Relaxed structures: NaSbO3/SrHf0.25Ti0.75O3 on SrHf0.25Ti0.75O3(001)

Each layer is strained to the substrate's lattice, and an alloy is one ordered cell. In a superlattice, the layers' middles were held while the interfaces relaxed.

Bulk NaSbO3, strained in its (001) plane, started from a⁻a⁻c⁺ tilts (NaSbO3), relaxed in r2SCAN:
{"group": "Pnma", "cell": {"a": 5.588, "b": 7.609, "c": 5.588}, "sites": [["Na", "4c", 0.0307, 0.75, 0.4913], ["O", "4c", 0.0197, 0.25, 0.0895], ["O", "8d", 0.2186, 0.0453, 0.7168], ["Sb", "4a", 0, 0, 0]]}

Bulk NaSbO3, strained in its (001) plane, started from a⁻a⁻c⁻ tilts (NaSbO3), relaxed in r2SCAN:
{"group": "C2/c", "cell": {"a": 9.431, "b": 5.588, "c": 5.588, "beta": 126.32}, "sites": [["Na", "4e", 0, 0.2637, 0.75], ["O", "4e", 0, 0.1558, 0.25], ["O", "8f", 0.2006, 0.4995, 0.2002], ["Sb", "4d", 0.25, 0.25, 0.5]]}

A superlattice of the two layers (3 Hf, 11 Na, 72 O, 11 Sb, 13 Sr and 10 Ti atoms), relaxed in r2SCAN:
120
Lattice="5.588 0 0 0 5.588 0 0.0085 -0.0551 46.7343" pbc="T T T"
Ti 2.787 2.781 0.001
O 4.161 1.374 0.094
O 4.23 4.16 0.1
Na 5.563 2.687 1.842
Na 2.833 5.458 1.841
O 0.461 0.083 1.893
O 2.423 2.844 1.859
O 4.387 4.011 3.443
O 4.002 1.208 3.451
Sb 5.584 0.005 3.8
Sb 2.795 2.796 3.78
O 1.204 1.58 4.123
O 1.586 4.373 4.115
Na 2.743 0.171 5.689
O 3.285 2.687 5.696
Na 0.05 2.965 5.692
O 5.092 5.476 5.706
O 1.212 1.572 7.265
O 1.582 4.366 7.265
Sb 5.588 0 7.609
Sb 2.794 2.794 7.609
O 4.006 1.222 7.954
O 4.376 4.016 7.954
O 0.5 0.11 9.512
Na 5.539 2.622 9.512
O 2.294 2.904 9.512
Na 2.843 5.416 9.512
O 4.006 1.222 11.07
O 4.376 4.016 11.07
Sb 5.588 0 11.414
Sb 2.794 2.794 11.414
O 1.212 1.572 11.758
O 1.582 4.366 11.758
Na 2.745 0.172 13.316
O 3.294 2.684 13.316
Na 0.049 2.966 13.316
O 5.088 5.478 13.316
O 1.213 1.574 14.859
O 1.588 4.369 14.888
Sb 5.588 0.003 15.208
Sb 2.797 2.791 15.218
O 4.009 1.222 15.561
O 4.381 4.016 15.559
O 0.495 0.152 17.102
Na 5.554 2.625 17.102
O 2.306 2.862 17.12
Na 2.834 5.413 17.103
O 4.38 4.008 18.642
O 3.969 1.169 18.754
Sb 5.588 -0.018 18.987
Sb 2.805 2.794 19.031
O 1.6 4.385 19.272
O 1.222 1.558 19.384
O 3.168 2.804 20.935
O 5.278 5.463 20.894
Sr 2.769 0.124 21.077
Na 0.024 2.89 21.1
O 1.297 1.591 22.76
Hf 5.583 0.009 22.938
O 1.602 4.324 22.857
Ti 2.797 2.81 23.008
O 3.987 1.281 23.134
O 4.277 4.031 23.198
O 2.59 2.782 24.943
O 0.204 0.069 24.983
Sr 5.583 2.735 24.957
Sr 2.797 5.525 24.979
O 4.214 1.452 26.801
O 4.17 4.238 26.777
Ti 2.783 2.692 26.912
Ti 0.006 5.489 26.885
O 1.444 1.378 27.031
O 1.36 4.169 26.996
O 5.452 -0.001 28.81
Sr 5.572 2.757 28.806
Sr 2.81 5.549 28.81
O 2.922 2.8 28.861
O 1.202 1.655 30.783
O 1.68 4.369 30.784
Hf 5.591 -0.021 30.852
O 3.915 1.177 30.92
Ti 2.797 2.773 30.852
O 4.393 3.891 30.922
O 0.109 -0.022 32.9
Sr 2.792 -0.039 32.905
Sr 0.011 2.759 32.905
O 2.7 2.775 32.856
Ti 5.593 -0.03 34.823
O 4.248 1.421 34.755
Ti 2.799 2.764 34.823
O 4.142 4.214 34.755
O 1.456 1.315 34.89
O 1.349 4.107 34.89
Sr 2.805 -0.02 36.74
O 5.488 -0.038 36.745
Sr 5.586 2.77 36.74
O 2.897 2.754 36.789
O 1.205 1.637 38.716
O 1.68 4.354 38.722
Hf 0.011 -0.039 38.796
Ti 2.796 2.754 38.807
O 3.925 1.168 38.878
O 4.389 3.884 38.892
O 2.65 2.76 40.803
Sr 2.821 5.519 40.846
O 0.134 -0.03 40.862
Sr 0.04 2.735 40.858
O 4.187 1.379 42.663
O 4.144 4.168 42.664
Ti 2.888 2.742 42.783
Ti 0.081 5.536 42.777
O 1.388 1.324 42.894
O 1.342 4.134 42.888
Sr 2.816 -0.05 44.709
O 5.36 -0.046 44.742
Sr 0.02 2.749 44.719
O 2.982 2.75 44.726
O 1.382 1.374 46.417
O 1.436 4.171 46.419
Sb 0.023 5.53 46.721
